Relaxed structures: Im-3m Li(111) on P6/mmm LaGa2(0001)

3 cells of Li(111) on 4 of LaGa2(0001), with [11-2] along [11-20]; the film is strained by +0.7% and +0.7% in the plane and −0.2% along its normal. The learned potential PET-MAD placed the film on the substrate, for up to three pairs of terminations. DFT then relaxed up to 6 Å on each side of the interface, with the rest of the substrate held and the rest of the film rigid, and the same atoms of each slab alone.

The interface (Ga24La12Li36), relaxed in r2SCAN+rVV10:
72
Lattice="8.5663 0 0 -4.2831 7.4186 0 0 0 35.84" pbc="T T F"
La 0.001 0.001 6.546
La 4.284 0.001 6.546
La -2.141 3.71 6.546
La 2.142 3.71 6.546
Ga 2.144 1.233 8.454
Ga 6.427 1.233 8.454
Ga 0.003 2.468 8.481
Ga 4.286 2.468 8.481
Ga 0.002 4.942 8.454
Ga 4.286 4.942 8.454
Ga -2.138 6.178 8.481
Ga 2.145 6.178 8.481
La 0.008 0 10.793
La 4.291 0 10.793
La -2.134 3.709 10.793
La 2.149 3.709 10.793
Ga 2.142 1.236 12.94
Ga 6.425 1.236 12.94
Ga 0 2.473 12.94
Ga 4.283 2.473 12.94
Ga 0 4.946 12.94
Ga 4.283 4.946 12.94
Ga -2.142 6.182 12.94
Ga 2.142 6.182 12.94
La 4.289 0.011 15.183
La -2.133 3.721 15.184
La 2.162 3.751 15.223
La 4.269 7.393 15.174
Ga 6.43 1.238 17.146
Ga -2.143 6.188 17.159
Ga 4.306 2.494 17.338
Ga 0.008 4.976 17.331
Ga 2.137 1.255 17.365
Ga 0.009 2.48 17.44
Ga 4.302 4.951 17.634
Ga 2.132 6.206 17.662
Li 0.017 0.012 18.511
Li 4.163 0.127 18.686
Li -1.998 3.678 18.682
Li 2.136 3.685 18.682
Li 6.474 0.994 19.797
Li -2.343 6.081 19.81
Li 1.091 1.689 20.207
Li 4.366 3.034 20.199
Li 0.502 5.309 20.189
Li 3.36 5.737 20.602
Li -1.09 3.184 21.545
Li 3.437 0.556 21.6
Li 6.293 0.318 22.421
Li 2.066 3.458 22.367
Li -2.751 5.52 22.418
Li 0.513 0.74 23.076
Li 4.813 2.858 23.257
Li 0.195 5.526 23.273
Li 3.253 0.552 24.423
Li -1.03 3.025 24.423
Li 3.253 5.497 24.423
Li 6.111 0.554 25.292
Li 1.828 3.026 25.292
Li -2.455 5.499 25.292
Li 0.4 0.556 26.421
Li 4.683 3.029 26.421
Li 0.4 5.502 26.421
Li 3.252 0.556 27.453
Li -1.031 3.029 27.453
Li 3.252 5.502 27.453
Li 6.109 0.563 28.106
Li 1.826 3.036 28.106
Li -2.457 5.508 28.106
Li 0.396 0.564 29.428
Li 4.679 3.037 29.428
Li 0.396 5.51 29.428

The strained slab of Im-3m Li(111) alone (Li36), relaxed in r2SCAN+rVV10:
36
Lattice="8.5663 0 0 -4.2831 7.4186 0 0 0 25.6" pbc="T T F"
Li 3.288 0.613 7.239
Li -0.997 3.097 7.24
Li 3.285 5.554 7.239
Li 6.14 0.61 8.471
Li 1.854 3.081 8.476
Li -2.43 5.56 8.478
Li 0.427 0.614 9.176
Li 4.713 3.085 9.174
Li 0.429 5.559 9.178
Li 3.281 0.615 10.25
Li -1.002 3.086 10.249
Li 3.284 5.558 10.249
Li 6.131 0.605 11.291
Li 1.844 3.081 11.294
Li -2.434 5.549 11.295
Li 0.419 0.605 12.207
Li 4.698 3.078 12.207
Li 0.417 5.554 12.21
Li 3.274 0.615 13.32
Li -1.009 3.088 13.32
Li 3.274 5.561 13.32
Li 6.132 0.617 14.19
Li 1.849 3.09 14.19
Li -2.434 5.563 14.19
Li 0.421 0.62 15.319
Li 4.704 3.093 15.319
Li 0.421 5.566 15.319
Li 3.273 0.619 16.351
Li -1.01 3.092 16.351
Li 3.273 5.565 16.351
Li 6.13 0.626 17.004
Li 1.847 3.099 17.004
Li -2.436 5.572 17.004
Li 0.417 0.628 18.326
Li 4.7 3.101 18.326
Li 0.417 5.574 18.326

The interface (Ga24La12Li36), relaxed in r2SCAN+rVV10:
72
Lattice="8.5663 0 0 -4.2831 7.4186 0 0 0 38.4" pbc="T T F"
Ga 2.144 1.227 7.446
Ga 6.427 1.227 7.446
Ga 0.002 2.464 7.446
Ga 4.285 2.464 7.446
Ga 0.002 4.937 7.446
Ga 4.285 4.937 7.446
Ga -2.139 6.173 7.446
Ga 2.144 6.173 7.446
La -2.135 3.708 9.343
La 2.148 3.708 9.343
La -4.277 7.418 9.343
La 0.006 7.418 9.343
Ga 2.142 1.236 11.511
Ga 6.425 1.236 11.511
Ga 0 2.473 11.511
Ga 4.283 2.473 11.511
Ga 0 4.946 11.511
Ga 4.283 4.946 11.511
Ga -2.142 6.182 11.511
Ga 2.142 6.182 11.511
La 4.284 0.005 13.729
La 2.137 3.712 13.723
La 6.421 3.705 13.726
La 4.282 7.418 13.727
Ga 2.132 1.236 16.026
Ga 6.424 1.232 16.046
Ga 0.004 2.473 15.978
Ga 4.279 2.467 16.007
Ga 0.006 4.94 16.028
Ga 4.281 4.948 15.988
Ga -2.148 6.185 16.021
Ga 2.144 6.174 16.01
La 8.519 0.042 18.139
La -2.148 3.729 18.123
La 2.241 3.689 18.137
La -0.039 7.367 18.128
Li 5.837 1.579 20.73
Li 0.233 3.833 20.676
Li -2.672 5.959 20.745
Li 4.011 3.786 21.264
Li -0.09 1.182 21.487
Li -0.046 6.447 21.549
Li 2.651 1.403 21.62
Li 2.679 6.173 21.631
Li -1.797 3.8 22.551
Li 1.282 3.775 23.304
Li 5.308 1.2 23.434
Li -3.25 6.446 23.414
Li 4.091 3.816 24.224
Li -0.443 1.481 24.294
Li -0.437 6.092 24.315
Li 2.506 1.322 25.038
Li 2.503 6.267 25.03
Li -1.813 3.798 25.448
Li 5.344 1.332 26.362
Li 1.061 3.805 26.362
Li -3.222 6.278 26.362
Li -0.364 1.334 27.231
Li 3.919 3.807 27.231
Li -0.364 6.28 27.231
Li 2.491 1.337 28.36
Li -1.792 3.809 28.36
Li 2.491 6.282 28.36
Li 5.344 1.336 29.392
Li 1.061 3.809 29.392
Li -3.223 6.282 29.392
Li -0.366 1.343 30.045
Li 3.917 3.816 30.045
Li -0.366 6.289 30.045
Li 2.487 1.345 31.367
Li -1.796 3.817 31.367
Li 2.487 6.29 31.367
